Sc2Al3P3S3 (Pmm2)

This crystal was derived from In2Ga3P3S3 (Pmm2; itself a constructed crystal) by replacing Ga by Al, then replacing In by Sc.

Method
VASP relaxed the cell in r2SCAN, with PBE PAW potentials (Al, P, S, Sc_sv), a 500 eV cutoff, Gaussian smearing of 0.1 eV. That geometry also served for the hybrid HSE06 (VASP). A copy was also relaxed with PBEsol (VASP) and the machine-learned potential PET-OMat-S.

Computing times, on virtual CPUs of a shared AMD EPYC server
Method | k-points | One run
r2SCAN (VASP) | 8×3×6 | not given
r2SCAN (GPAW) | 8×3×6 | 9 min on 8 CPUs
PBEsol (VASP) | 8×3×6 | not given
LAK (VASP) | 8×3×6 | not given
HSE06 (VASP) | 4×2×3 | not given
N12-SX (VASP) | 4×2×3 | not given
PET-OMat-S | n/a | under 1 s on 1 CPU
One run is the wall time to compute the 11-atom cell from scratch, at fixed geometry with those k-points, plus any analysis of its bands, orbitals and charges, which differs between methods.

The formation energy's elemental references include orthorhombic P and the S8 molecule.

Structure
The crystal is orthorhombic (Pmm2). Its primitive cell in POSCAR format:
Sc2Al3P3S3
1.0
3.9345 0 0
0 12.0671 0
0 0 5.4893
P S Al Sc
3 3 3 2
Direct
0.5 0 0.7738
0 0.1605 0.2694
0 0.8395 0.2694
0 0.5 0.2273
0.5 0.3198 0.7229
0.5 0.6802 0.7229
0 0 0.0207
0.5 0.156 0.5115
0.5 0.844 0.5115
0 0.3365 0.9929
0 0.6635 0.9929

Sc has 1 P at 2.61 and 3 S at 2.36 to 2.47 Å.

Properties
Property | r2SCAN | HSE06 | PBEsol | PET-OMat-S
Band gap (eV) | 2.20 | 2.72 | 1.83 | n/a
Formation energy (eV/atom) | −1.202 | n/a | −0.988 | −1.026
Volume per atom (Å³) | 23.69 | n/a | 23.28 | 24.26
Bulk modulus (GPa) | n/a | n/a | n/a | 40
Harmonic-mean electron mass (m_e) | 1.389 | n/a | 1.252 | n/a

In r2SCAN the gap is indirect; the valence edge is mainly S p; the conduction edge is mainly Sc d.

Stability
At 0 K, PET-OMat-S finds a vibration that is very soft or unstable.